Relaxed point defects in ZnInAlO4 (Cmcm)

Each is one defect in a periodic cell, named by the atoms that it adds and removes. Nearby atoms may have rearranged, and its site needn't be the most stable one. Unless it was free, the lattice is the bulk crystal's, which may come from another functional.

One interstitial In atom (Al12In13O48Zn12, charge +3), relaxed in r2SCAN:
85
Lattice="8.6564 -4.3984 0 0 8.7968 6.3475 0 -8.7968 6.3475" pbc="T T T"
O 4.422 -4.261 1.583
O 7.152 -4.245 1.582
Al 5.778 -3.08 1.584
Zn 2.855 -1.507 1.58
O 1.513 0.082 1.583
O 2.947 2.225 3.027
O 8.654 -6.52 3.059
O 5.773 -2.15 3.059
In 2.938 -4.398 3.176
In 8.653 -4.412 3.166
In 5.686 -0.052 3.186
O 5.768 -6.589 3.322
O 2.898 -2.283 3.349
O 0.058 2.095 3.322
Zn 2.927 -7.363 4.743
O 7.338 -0.112 4.696
Al 0.023 3.084 4.749
Al 5.78 3.107 4.707
Zn 0.064 5.844 4.736
O 7.339 -8.909 4.816
Al 0.024 -5.713 4.758
Al 5.779 -5.688 4.804
O 1.385 -4.528 4.761
O 4.414 -4.504 4.828
O 7.131 -4.5 4.798
Zn 0.061 -2.95 4.775
Zn 5.77 -2.945 4.776
Al 2.896 -1.311 4.783
O 1.541 -0.143 4.783
Zn 2.925 1.434 4.777
O 1.385 4.267 4.75
O 4.281 -0.167 4.859
O 0.06 -6.705 6.183
O 5.812 -6.716 6.216
O 8.58 -2.242 6.228
O 5.767 2.208 6.19
O 2.9 6.513 6.16
In 5.686 -8.849 6.326
In 2.854 -4.49 6.345
O 2.841 -2.261 6.313
In 0.02 0.058 6.286
In 5.965 0.143 6.293
In 2.938 4.399 6.337
In 8.654 4.382 6.345
O 5.778 -10.946 6.457
O 2.948 -6.569 6.492
O 2.852 2.279 6.484
O -0.001 6.673 6.453
O 0.046 -2.161 6.563
O 5.777 -2.103 6.576
Zn 8.606 -10.363 7.925
O 7.174 -8.847 7.93
O 4.216 -8.729 7.93
Al 8.399 -7.653 7.93
Al 2.866 -7.548 7.932
Zn 5.665 -5.916 7.929
O 7.272 -4.452 7.931
O 1.308 -4.254 7.928
O 4.485 -4.145 7.932
Al 6.117 -3.203 7.935
Zn 1.577 -1.803 7.924
In 4.085 -1.758 7.931
O 1.542 0.147 7.93
O 7.367 0.158 7.93
O 4.407 0.27 7.931
Al 2.925 1.318 7.933
Zn 0.171 3.006 7.926
Zn 5.796 2.997 7.93
O 1.423 4.576 7.93
Al 0.064 5.75 7.93
O 0.049 -2.162 9.295
O 5.773 -2.103 9.291
O 2.85 2.278 9.383
In 2.855 -4.491 9.515
O 2.838 -2.262 9.545
O 5.816 -6.716 9.642
O 8.578 -2.242 9.626
In 0.023 0.056 9.574
In 5.966 0.143 9.568
O 4.415 -4.505 11.033
O 4.281 -0.167 11.002
O 7.133 -4.502 11.06
Zn 5.77 -2.947 11.09
Al 2.897 -1.312 11.074
O 1.542 -0.144 11.079

One interstitial In atom (Al12In13O48Zn12, charge +1), loosely relaxed in r2SCAN:
85
Lattice="8.6564 -4.3984 0 0 8.7968 6.3475 0 -8.7968 6.3475" pbc="T T T"
O 4.421 -4.258 1.563
O 7.162 -4.224 1.569
Al 5.753 -3.084 1.554
Zn 2.859 -1.543 1.611
O 1.51 0.04 1.605
O 4.246 0.007 1.653
O 5.912 -2.049 2.944
O 0.024 -2.157 3.034
O 2.902 2.262 2.972
In 2.926 -4.374 3.227
In 0.059 -0.061 3.158
In 5.78 0.059 3.19
O 5.84 -6.662 3.261
O 8.576 -2.353 3.405
O 2.932 -2.263 3.378
O 1.134 -4.591 4.497
O 4.758 -4.361 4.462
Al 8.421 -10.137 4.629
Zn 2.932 -7.447 4.62
Zn 6.342 -2.881 4.611
Al 5.905 -5.696 4.697
Al 2.935 -1.155 4.712
O 1.592 -0.007 4.696
O 4.329 -0.042 4.743
Zn 2.983 1.544 4.739
O 7.187 -8.882 4.787
Zn 8.616 -7.354 4.769
O 7.332 -4.613 4.802
O 7.335 -0.177 4.778
Al 0.087 3.081 4.795
Al 5.817 3.105 4.763
O 4.422 4.249 4.768
O 1.421 4.252 4.784
Zn 0.05 5.814 4.795
O 5.753 -6.613 6.172
O 0.084 -6.508 6.228
O 8.652 -2.303 6.229
O 5.814 2.116 6.196
O 2.941 6.505 6.224
In 0.022 -8.785 6.347
In 5.65 -8.755 6.334
In 3.941 -3.641 6.268
O 2.911 -1.857 6.273
In 5.817 -0.016 6.348
In 2.921 4.398 6.348
O 2.931 -6.939 6.425
In 1.898 -5.155 6.427
In 0.19 -0.046 6.363
O 5.85 -10.896 6.468
O 5.755 -2.291 6.468
O 0.087 -2.187 6.52
O 2.905 2.291 6.474
O 0.032 6.676 6.496
O 7.164 -8.586 7.893
Zn 5.882 -5.844 7.921
O 7.308 -4.316 7.908
O 7.345 0.075 7.905
O 4.319 0.172 7.931
Al 2.961 1.347 7.919
Zn 0.176 2.949 7.93
Zn 5.798 2.975 7.897
O 1.419 4.545 7.928
Al 0.022 5.687 7.929
Al 2.903 -7.642 7.986
Al 8.589 -7.501 7.997
O 1.597 0.183 7.995
Zn 8.155 -10.316 8.084
Al 6.075 -3.06 8.067
Zn 2.91 -1.352 8.081
O 1.082 -4.437 8.234
O 4.705 -4.209 8.197
O 8.651 -6.536 9.434
O 5.881 -2.047 9.444
O 2.935 2.321 9.36
In 2.917 -4.425 9.469
In 0.041 -0.051 9.543
In 5.799 0.047 9.5
O 8.601 -2.355 9.6
O 5.81 -6.642 9.656
O 2.897 -2.323 9.687
O 4.243 -0.185 11.049
O 7.15 -4.478 11.137
Zn 5.672 -2.954 11.116
Al 2.88 -1.348 11.127
O 1.52 -0.173 11.112

One interstitial In atom (Al12In13O48Zn12, charge +2, atomic moments summing to 0.7 μB), loosely relaxed in r2SCAN:
85
Lattice="8.6564 -4.3984 0 0 8.7968 6.3475 0 -8.7968 6.3475" pbc="T T T"
O 4.424 -4.268 1.582
O 7.149 -4.254 1.583
Al 5.778 -3.088 1.584
Zn 2.85 -1.499 1.581
O 1.509 0.086 1.583
O 2.947 2.224 3.028
O 5.773 -2.154 3.056
O 0.006 -2.128 3.058
In 2.942 -4.398 3.179
In 8.648 -4.415 3.165
In 5.688 -0.054 3.182
O 5.778 -6.588 3.326
O 2.904 -2.28 3.337
O 0.056 2.093 3.322
Zn 2.923 -7.366 4.74
O 1.384 -4.536 4.749
O 7.338 -0.11 4.689
Al 0.021 3.085 4.747
Al 5.784 3.108 4.705
Zn 0.071 5.841 4.732
O 7.34 -8.907 4.823
Al 0.022 -5.713 4.761
Al 5.786 -5.689 4.806
O 4.422 -4.508 4.821
O 7.136 -4.5 4.797
Zn 0.07 -2.956 4.781
Zn 5.77 -2.947 4.778
Al 2.894 -1.313 4.772
O 1.542 -0.141 4.77
Zn 2.925 1.431 4.777
O 1.383 4.26 4.763
O 4.28 -0.17 4.854
O 0.058 -6.707 6.184
O 5.816 -6.717 6.217
O 8.577 -2.24 6.226
O 5.776 2.208 6.184
O 2.904 6.515 6.173
In 5.687 -8.851 6.33
In 2.852 -4.488 6.334
O 2.83 -2.277 6.282
In 0.023 0.059 6.286
In 5.972 0.145 6.294
In 2.941 4.398 6.333
In 8.647 4.38 6.348
O 5.776 -10.95 6.46
O 2.949 -6.572 6.49
O 2.849 2.278 6.483
O 0.006 6.668 6.455
O 0.044 -2.155 6.565
O 5.774 -2.095 6.569
Zn 8.614 -10.357 7.926
O 7.17 -8.847 7.93
O 4.212 -8.729 7.931
Al 8.393 -7.648 7.929
Al 2.864 -7.547 7.932
Zn 5.666 -5.905 7.929
O 7.261 -4.439 7.931
O 1.29 -4.264 7.931
O 4.481 -4.146 7.931
Al 6.098 -3.192 7.933
Zn 1.585 -1.805 7.93
In 4.063 -1.727 7.93
O 1.543 0.158 7.929
O 7.38 0.153 7.928
O 4.43 0.296 7.93
Al 2.934 1.318 7.932
Zn 0.17 3.004 7.927
Zn 5.789 2.984 7.929
O 1.434 4.574 7.929
Al 0.073 5.743 7.931
O 0.042 -2.158 9.295
O 5.768 -2.095 9.295
O 2.846 2.278 9.381
In 2.852 -4.488 9.525
O 5.816 -6.717 9.641
O 2.827 -2.278 9.578
O 8.573 -2.241 9.629
In 0.024 0.058 9.573
In 5.973 0.146 9.566
O 4.42 -4.509 11.039
O 4.278 -0.169 11.006
O 7.135 -4.501 11.062
Zn 5.769 -2.947 11.086
Al 2.893 -1.313 11.086
O 1.54 -0.142 11.09

O in place of one Zn atom (Al12In12O49Zn11, charge -2), relaxed in r2SCAN:
84
Lattice="8.6564 -4.3984 0 0 8.7968 6.3475 0 -8.7968 6.3475" pbc="T T T"
O 4.204 -4.263 1.592
O 7.236 -4.137 1.574
Zn 4.089 -2.083 1.612
O 1.442 0.139 1.588
Al 7.138 -2.273 1.761
O 5.758 -2.003 2.97
O 8.633 -6.553 3.061
O 2.817 2.231 3.06
O 5.734 -6.607 3.247
In 2.841 -4.43 3.182
In 0.05 -0.025 3.167
In 5.69 0.133 3.226
O 2.974 -2.313 3.309
O 8.321 -2.301 3.264
Al 8.607 -10.062 4.589
O 7.273 -8.89 4.722
Al 5.743 -5.678 4.721
O 7.111 -4.525 4.745
Zn 5.727 -2.9 4.704
Al 2.884 -1.335 4.725
Al 8.553 -1.337 4.678
Zn 8.644 1.408 4.72
O 1.301 4.203 4.731
Zn 2.832 -7.377 4.809
Zn 8.653 -7.331 4.797
O 1.324 -4.545 4.751
O 4.389 -4.506 4.783
O 1.501 -0.169 4.775
O 4.206 -0.1 4.804
O 7.241 -0.099 4.801
Zn 2.824 1.444 4.79
Al 5.737 3.13 4.822
O 4.389 4.302 4.798
O 8.553 -11.308 5.813
O 8.628 -2.324 6.116
O 5.76 -6.619 6.185
O 2.879 -2.28 6.182
O 3.012 6.487 6.245
In 8.604 -4.438 6.347
O 5.74 2.191 6.289
In 5.783 -8.708 6.378
In 2.845 -4.42 6.378
In 5.723 0.05 6.392
In 2.803 4.378 6.356
In 0.062 8.625 6.383
O 8.6 -6.562 6.528
O 2.872 -6.545 6.513
O 5.769 -2.105 6.501
O 2.813 2.237 6.515
O 8.647 2.153 6.469
O 5.895 -10.813 6.675
O 8.593 -10.555 7.079
Zn 8.596 -1.473 7.811
O 4.246 -8.654 7.947
Al 2.803 -7.566 7.949
Zn 5.762 -5.823 7.931
O 4.423 -4.261 7.95
O 7.112 -4.246 7.944
Zn 2.75 -1.552 7.95
O 1.481 0.088 7.936
Zn 5.718 3.304 7.944
O 1.274 4.459 7.947
O 7.183 -8.614 8.041
Al 8.64 -7.599 7.963
O 1.52 -4.035 7.976
Al 5.75 -3.05 7.983
O 4.19 0.086 7.957
O 7.249 0.112 7.955
Al 2.846 1.275 7.966
Al 8.632 1.277 7.966
O 8.607 -6.533 9.375
O 2.825 2.217 9.431
In 2.887 -4.423 9.533
In 8.623 -4.416 9.539
O 8.63 -2.281 9.532
O 5.772 -2.125 9.478
In 5.711 0.042 9.524
O 5.706 -6.577 9.695
O 2.91 -2.279 9.707
O 7.124 -4.543 11.139
O 1.529 -0.2 11.103
O 4.25 -0.111 11.144
Al 2.926 -1.342 11.165
Zn 5.792 -2.906 11.294

O in place of one Zn atom (Al12In12O49Zn11, charge -1, atomic moments summing to 0.8 μB), loosely relaxed in r2SCAN:
84
Lattice="8.6564 -4.3984 0 0 8.7968 6.3475 0 -8.7968 6.3475" pbc="T T T"
O 7.129 -4.288 1.559
O 4.438 -4.236 1.562
Al 5.819 -3.053 1.556
Zn 2.93 -1.422 1.619
O 1.491 0.124 1.562
O 8.636 -6.493 3.019
O 5.659 -2.089 2.987
O 2.807 2.268 3.051
In 2.944 -4.369 3.183
In 0.02 0.028 3.171
In 5.773 0.023 3.186
O 5.74 -6.677 3.325
O 2.845 -2.262 3.321
O 8.359 -2.427 3.601
Al 0.018 -5.6 4.638
O 7.298 -8.897 4.742
O 1.363 -4.471 4.731
Zn 6.164 -2.866 4.664
Zn 8.655 1.405 4.718
Zn 2.922 -7.33 4.757
Al 5.722 -5.696 4.773
O 7.137 -4.615 4.802
O 4.389 -4.524 4.758
Zn 0.001 -2.874 4.767
Al 2.931 -1.315 4.775
O 1.559 -0.15 4.784
O 4.262 -0.107 4.772
O 7.3 -0.125 4.814
Zn 2.875 1.444 4.767
Al 0.003 3.069 4.843
Al 5.758 3.097 4.804
O 1.365 4.245 4.787
O 4.406 4.286 4.781
O 0.081 -6.778 6.003
O 5.681 -6.67 6.201
O 2.947 -2.252 6.227
O 5.784 2.121 6.247
O 2.905 6.529 6.247
O 0.055 2.115 6.311
O 5.843 -10.906 6.435
In 5.782 -8.774 6.381
In 2.91 -4.374 6.359
O 5.845 -2.146 6.438
In 0.028 -0.01 6.352
In 5.768 -0.014 6.366
In 8.647 4.253 6.371
In 2.88 4.403 6.359
O 2.801 -6.503 6.467
O 0.007 -2.125 6.505
O 2.913 2.277 6.494
O 0.019 6.58 6.47
O 8.444 -10.451 7.13
O 4.187 -8.633 7.937
Al 2.816 -7.453 7.924
O 4.45 -4.297 7.947
O 7.152 -4.293 7.942
O 1.493 -4.107 7.937
Al 0.008 -3.161 7.936
Al 5.79 -3.111 7.895
O 4.244 0.116 7.944
Al 2.89 1.302 7.937
O 7.121 -8.399 7.97
Zn 5.853 -5.916 7.952
Zn 2.838 -1.501 7.972
O 1.542 0.113 7.96
O 7.3 0.123 7.971
Zn 0.006 2.958 7.978
Zn 5.762 2.962 7.962
O 1.373 4.521 7.97
Al 0.007 5.688 7.958
O 5.798 -2.12 9.34
O 0.022 -2.132 9.379
O 2.873 2.287 9.375
In 2.877 -4.411 9.51
In 0.001 -0.029 9.528
In 5.746 0.002 9.53
O 5.711 -6.649 9.715
O 2.94 -2.278 9.715
O 0.004 2.097 9.666
O 7.135 -4.532 11.133
Zn 5.724 -2.938 11.066
Al 2.887 -1.306 11.145
O 1.522 -0.137 11.13
O 4.245 -0.124 11.129

O in place of one Zn atom (Al12In12O49Zn11, charge +1, atomic moments summing to 0.9 μB), loosely relaxed in r2SCAN:
84
Lattice="8.6564 -4.3984 0 0 8.7968 6.3475 0 -8.7968 6.3475" pbc="T T T"
O 1.48 0.091 1.547
O 7.175 -4.297 1.554
O 4.467 -4.235 1.589
Al 5.859 -3.075 1.588
Zn 2.902 -1.45 1.578
O 0.036 -2.145 3.029
O 5.959 -2.143 3.073
O 2.666 2.239 3.082
In 2.935 -4.396 3.165
In 0.005 -0.03 3.168
In 5.764 0.006 3.19
O 5.78 -6.685 3.297
O 2.981 -2.275 3.297
O 0.032 2.102 3.32
Al 0.008 -5.565 4.548
O 7.291 -8.896 4.747
Al 5.778 -5.713 4.74
O 1.378 -4.489 4.733
Zn 8.652 1.393 4.733
Zn 2.915 -7.337 4.771
O 4.427 -4.52 4.759
O 7.148 -4.549 4.753
Zn 5.773 -2.961 4.8
Zn 0.003 -2.887 4.781
Al 2.902 -1.321 4.754
O 1.529 -0.16 4.755
O 7.292 -0.158 4.775
O 4.255 -0.132 4.769
Zn 2.896 1.425 4.808
Al 0.008 3.089 4.786
Al 5.765 3.088 4.783
O 1.371 4.25 4.78
O 4.404 4.267 4.775
O 5.695 -6.667 6.183
O 0.033 -6.578 6.152
O 2.908 -2.282 6.195
O 0.017 2.083 6.2
O 5.801 2.104 6.218
O 2.909 6.512 6.211
In 5.734 -8.775 6.354
In 2.911 -4.392 6.354
In 0.006 -0.03 6.358
In 5.776 -0.017 6.368
In 8.645 4.191 6.363
In 2.891 4.397 6.367
O 5.859 -10.899 6.487
O 2.772 -6.515 6.49
O 8.64 -6.53 6.508
O 5.78 -2.14 6.519
O 2.914 2.278 6.515
O 0.025 6.533 6.483
O 8.628 -10.277 7.234
O 7.142 -8.494 7.938
Al 2.799 -7.486 7.94
Al 8.632 -7.546 7.935
Zn 5.808 -5.897 7.928
O 7.131 -4.29 7.948
O 1.441 -4.152 7.925
Zn 2.866 -1.483 7.93
O 4.237 0.108 7.938
Zn 0 2.902 7.906
Zn 5.74 2.94 7.931
O 4.188 -8.645 7.962
O 4.414 -4.312 7.963
Al 5.765 -3.116 7.966
O 1.525 0.119 7.95
O 7.307 0.068 7.967
Al 2.885 1.297 7.956
O 1.379 4.473 7.966
Al 0.011 5.638 7.965
O 8.629 -6.555 9.387
O 5.778 -2.131 9.406
O 2.897 2.277 9.399
In 2.87 -4.406 9.529
In 8.652 -4.446 9.519
In 5.738 -0.008 9.521
O 0.011 2.079 9.643
O 5.666 -6.66 9.681
O 2.883 -2.277 9.672
O 7.143 -4.528 11.144
Zn 5.705 -2.944 11.124
Al 2.866 -1.312 11.116
O 1.494 -0.124 11.146
O 4.224 -0.13 11.117

O in place of one Al atom (Al11In12O49Zn12, charge +1), loosely relaxed in r2SCAN:
84
Lattice="8.6564 -4.3984 0 0 8.7968 6.3475 0 -8.7968 6.3475" pbc="T T T"
O 4.399 -4.285 1.588
O 7.117 -4.294 1.586
Al 5.767 -3.103 1.59
Zn 2.874 -1.458 1.587
O 1.509 0.122 1.587
O 8.64 -6.495 3.071
O 5.739 -2.175 3.063
O 2.968 2.219 3.068
In 2.885 -4.387 3.176
In 8.647 -4.373 3.169
In 5.719 -0.042 3.172
O 5.75 -6.677 3.318
O 2.865 -2.276 3.32
O 0.015 2.12 3.304
Zn 2.891 -7.365 4.732
O 7.299 -0.098 4.738
Al 0.001 3.118 4.717
Al 5.791 3.073 4.746
O 1.36 4.301 4.735
Al 8.654 -10.077 4.799
O 7.294 -8.896 4.78
Al 5.789 -5.724 4.772
O 7.169 -4.554 4.818
O 1.357 -4.497 4.787
O 4.431 -4.54 4.769
Zn 0 -3.004 4.751
Zn 5.766 -2.964 4.781
Al 2.865 -1.329 4.777
O 1.486 -0.158 4.82
O 4.225 -0.148 4.778
Zn 2.892 1.431 4.788
O 4.433 4.255 4.752
Zn 0.002 5.792 4.776
O 0.009 -6.676 6.213
O 5.894 -6.7 6.212
O 2.794 -2.302 6.222
O 8.639 -2.162 6.214
O 5.756 2.119 6.2
O 2.866 6.52 6.198
In 5.715 -8.837 6.347
In 5.768 0.006 6.347
In 2.887 4.409 6.346
In 8.648 -13.168 6.352
In 2.941 -4.443 6.354
In 0.007 0.177 6.353
O 5.732 -10.972 6.463
O 2.964 -6.58 6.453
O 5.757 -2.11 6.488
O 2.856 2.293 6.487
O 8.646 2.303 6.453
O 8.647 -6.527 6.772
O 7.097 -8.91 7.93
O 4.203 -8.7 7.935
Al 2.872 -7.495 7.936
Zn 5.834 -5.874 7.933
Zn 0.003 -5.712 7.932
O 1.582 -4.533 7.935
O 4.494 -4.307 7.934
O 7.183 -4.228 7.936
Al 5.785 -3.077 7.936
O 0.011 -2.879 7.933
Zn 2.871 -1.453 7.931
O 4.221 0.126 7.933
O 1.502 0.16 7.932
O 7.284 0.184 7.933
Al 2.887 1.329 7.934
Al 8.647 1.366 7.936
Zn 5.752 2.936 7.933
Zn 0.009 3.054 7.933
O 1.355 4.588 7.934
O 0.014 -2.132 9.092
O 5.748 -2.112 9.386
O 2.849 2.292 9.382
In 2.941 -4.44 9.516
In 5.768 0.007 9.519
In 0.008 0.176 9.513
O 2.793 -2.296 9.644
O 5.903 -6.701 9.654
O 8.635 -2.163 9.652
O 1.484 -0.16 11.047
O 7.17 -4.553 11.051
Zn 5.771 -2.965 11.093
Al 2.865 -1.327 11.091
O 4.223 -0.146 11.09

O in place of one Al atom (Al11In12O49Zn12, charge -1), loosely relaxed in r2SCAN:
84
Lattice="8.6564 -4.3984 0 0 8.7968 6.3475 0 -8.7968 6.3475" pbc="T T T"
O 4.385 -4.287 1.588
O 7.109 -4.295 1.587
Al 5.762 -3.092 1.587
Zn 2.878 -1.454 1.588
O 1.499 0.114 1.588
O 8.633 -6.518 3.092
O 5.677 -2.219 3.087
O 2.961 2.204 3.068
In 2.876 -4.391 3.188
In 8.645 -4.377 3.167
In 5.749 -0.064 3.155
O 5.753 -6.68 3.307
O 2.849 -2.279 3.312
O 0.018 2.122 3.304
Zn 8.63 1.446 4.641
Zn 2.893 -7.373 4.732
Al 0.006 3.121 4.72
O 4.41 4.224 4.741
O 1.355 4.309 4.742
O 7.3 -8.901 4.766
Al 0.004 -5.679 4.8
Al 5.779 -5.735 4.766
O 4.407 -4.573 4.781
O 1.353 -4.488 4.779
O 7.143 -4.546 4.792
Zn 5.733 -2.989 4.801
Al 2.893 -1.33 4.767
O 1.514 -0.161 4.796
O 4.246 -0.145 4.761
O 7.302 -0.101 4.753
Zn 2.895 1.425 4.786
Al 5.78 3.062 4.756
Zn 8.622 -7.352 4.88
O 0.015 -6.674 6.218
O 5.91 -6.715 6.189
O 2.927 -2.303 6.199
O 5.753 2.116 6.214
O 0.023 2.21 6.205
O 2.848 6.518 6.211
In 0.004 0.137 6.348
In 2.878 4.407 6.331
In 8.645 -13.173 6.355
O 5.676 -11.016 6.433
In 5.748 -8.863 6.364
In 2.902 -4.45 6.386
In 5.762 -0.005 6.351
O 8.634 2.279 6.429
O 2.96 -6.594 6.451
O 5.817 -2.12 6.489
O 2.885 2.285 6.49
O 0.23 -2.012 6.716
O 7.041 -9.035 7.933
O 4.189 -8.704 7.934
Al 2.866 -7.498 7.934
O 8.145 -6.841 7.927
Zn 5.945 -5.904 7.934
Zn 0.034 -5.609 7.935
O 1.56 -4.424 7.936
O 4.516 -4.338 7.934
O 7.189 -4.205 7.933
Al 5.774 -3.087 7.934
Zn 2.549 -1.578 7.935
O 4.253 0.114 7.933
O 1.529 0.191 7.932
O 7.293 0.167 7.934
Al 2.93 1.304 7.933
Al 8.647 1.359 7.934
Zn 5.732 2.948 7.934
Zn 0.003 3.022 7.936
O 1.358 4.576 7.933
O 0.24 -2.016 9.142
O 5.816 -2.119 9.379
O 2.883 2.283 9.377
In 2.904 -4.449 9.486
In 5.761 -0.005 9.517
In 0.004 0.132 9.517
O 5.913 -6.713 9.679
O 2.929 -2.303 9.671
O 0.023 2.205 9.665
O 7.146 -4.547 11.077
Zn 5.736 -2.989 11.067
Al 2.894 -1.331 11.104
O 1.512 -0.164 11.072
O 4.245 -0.145 11.107

O in place of one Al atom (Al11In12O49Zn12, charge -3), loosely relaxed in r2SCAN:
84
Lattice="8.6564 -4.3984 0 0 8.7968 6.3475 0 -8.7968 6.3475" pbc="T T T"
Zn 2.823 -1.469 1.479
O 1.511 0.141 1.547
O 4.424 -4.308 1.566
O 7.115 -4.277 1.57
Al 5.769 -3.096 1.583
O 5.724 -2.15 3.034
O 2.839 2.224 3.039
In 0.016 0.03 3.13
In 5.766 0.003 3.133
O 5.819 -6.653 3.23
In 2.898 -4.426 3.156
O 2.874 -2.285 3.229
O 8.62 -2.241 3.187
O 0.027 -2.124 3.215
Al 6.059 3.043 4.555
O 7.284 -8.918 4.738
Zn 2.909 -7.368 4.719
Al 5.824 -5.715 4.699
O 4.438 -4.556 4.694
O 1.376 -4.529 4.74
O 7.141 -4.483 4.71
Al 2.863 -1.336 4.712
O 4.259 -0.177 4.729
O 1.556 -0.086 4.699
Al 0.006 3.055 4.659
O 4.483 4.181 4.704
Al 8.652 -10.069 4.767
Zn 5.773 -2.946 4.757
O 7.308 -0.2 4.776
Zn 2.987 1.438 4.753
O 1.423 4.167 4.774
Zn 0.028 -2.948 4.96
Zn 0.285 5.65 5.24
O 5.839 -6.728 6.094
O 2.755 -2.329 6.115
O 5.903 2.125 6.059
O 0.048 2.153 6.144
O 2.789 6.456 6.091
O 8.64 -10.989 6.237
In 8.632 -13.109 6.33
In 5.696 -8.836 6.317
In 2.979 -4.441 6.334
In 5.796 -0.014 6.322
In 0.033 0.085 6.306
In 3.001 4.317 6.305
O 2.918 -6.575 6.431
O 5.631 -10.954 6.477
O 5.801 -2.132 6.469
O 2.925 2.219 6.496
O 8.642 -6.366 6.562
O 0.052 6.78 6.762
Zn 6.866 -6.45 7.785
Zn 1.612 -2.193 7.837
Zn 5.784 2.894 7.809
Zn 8.652 -9.875 7.899
O 4.163 -8.738 7.89
O 7.087 -8.696 7.865
Al 2.894 -7.482 7.914
O 1.546 -4.298 7.893
O 4.398 -4.231 7.882
O 7.194 -4.177 7.905
Al 5.742 -3.134 7.909
O 1.517 0.125 7.937
O 7.366 0.135 7.946
O 4.426 0.271 7.89
Al 2.941 1.191 7.923
Zn 0.04 2.968 7.863
O 1.403 4.545 7.915
Al 0.04 5.722 8.121
O 8.467 -6.384 9.033
O 2.896 2.238 9.343
In 2.998 -4.451 9.45
O 5.737 -2.123 9.352
O 5.7 -6.676 9.46
In 8.65 -4.247 9.508
In 5.78 -0.005 9.479
O 2.646 -2.335 9.602
O 0.036 2.235 9.626
O 8.077 -6.34 10.475
Al 2.812 -1.337 10.99
O 4.212 -0.196 11.039
O 7.101 -4.254 11.116
Zn 5.644 -2.927 11.08
O 1.51 -0.086 11.087

O in place of one Al atom (Al11In12O49Zn12, charge -2, atomic moments summing to 0.9 μB), loosely relaxed in r2SCAN:
84
Lattice="8.6564 -4.3984 0 0 8.7968 6.3475 0 -8.7968 6.3475" pbc="T T T"
Zn 2.823 -1.467 1.474
O 1.507 0.145 1.547
O 4.418 -4.309 1.567
O 7.106 -4.285 1.569
Al 5.764 -3.1 1.593
O 5.738 -2.153 3.045
O 2.916 2.228 3.043
In 0.004 0.039 3.133
In 5.759 -0.011 3.146
O 5.801 -6.659 3.247
In 2.877 -4.417 3.159
O 2.881 -2.279 3.216
O 8.643 -2.235 3.176
O 0.019 -2.104 3.217
Al 5.894 3.092 4.605
Zn 2.895 -7.372 4.714
Al 5.824 -5.717 4.707
O 4.439 -4.559 4.699
O 1.367 -4.512 4.748
O 7.139 -4.483 4.724
Al 8.654 -1.359 4.658
Al 2.862 -1.332 4.691
O 4.254 -0.168 4.725
O 1.551 -0.087 4.701
O 4.443 4.214 4.707
Al 8.646 -10.045 4.772
O 7.272 -8.905 4.755
Zn 5.766 -2.946 4.769
O 7.31 -0.197 4.791
Zn 2.949 1.438 4.761
O 1.413 4.151 4.775
Zn 0.02 -2.94 4.952
Zn 0.235 5.575 5.313
O 5.864 -6.722 6.116
O 2.778 -2.329 6.093
O 5.865 2.127 6.064
O 2.78 6.464 6.088
O 8.628 -10.994 6.223
O 0.037 2.154 6.153
In 8.622 -13.106 6.336
In 5.679 -8.845 6.312
In 2.988 -4.459 6.327
In 5.777 -0.021 6.327
In 0.03 0.09 6.308
In 2.967 4.333 6.323
O 2.922 -6.587 6.425
O 5.653 -10.965 6.479
O 5.808 -2.142 6.484
O 2.913 2.227 6.498
O 0.006 -1.98 6.582
O 0.017 6.775 6.739
Zn 6.92 -6.478 7.748
Zn 1.731 -2.141 7.775
Zn 5.77 2.879 7.827
Zn 8.655 -9.875 7.88
O 4.17 -8.729 7.9
O 7.096 -8.672 7.877
Al 2.892 -7.482 7.915
O 1.536 -4.293 7.873
O 4.394 -4.227 7.895
O 7.194 -4.221 7.925
Al 5.747 -3.147 7.922
O 1.506 0.125 7.942
O 7.341 0.157 7.945
O 4.402 0.269 7.896
Al 2.924 1.206 7.928
Zn 0.002 3.003 7.857
O 1.377 4.558 7.918
Al 0.018 5.739 8.128
O 8.607 -6.439 9.004
O 2.874 2.246 9.347
In 2.959 -4.435 9.445
O 5.759 -2.132 9.361
O 5.878 -6.668 9.5
In 8.644 -4.182 9.502
In 5.772 -0.008 9.488
O 2.652 -2.317 9.571
O 0.015 2.278 9.623
O 8.268 -6.441 10.33
Al 2.797 -1.343 10.981
O 4.191 -0.196 11.039
O 7.107 -4.354 11.086
Zn 5.693 -2.921 11.086
O 1.477 -0.103 11.07
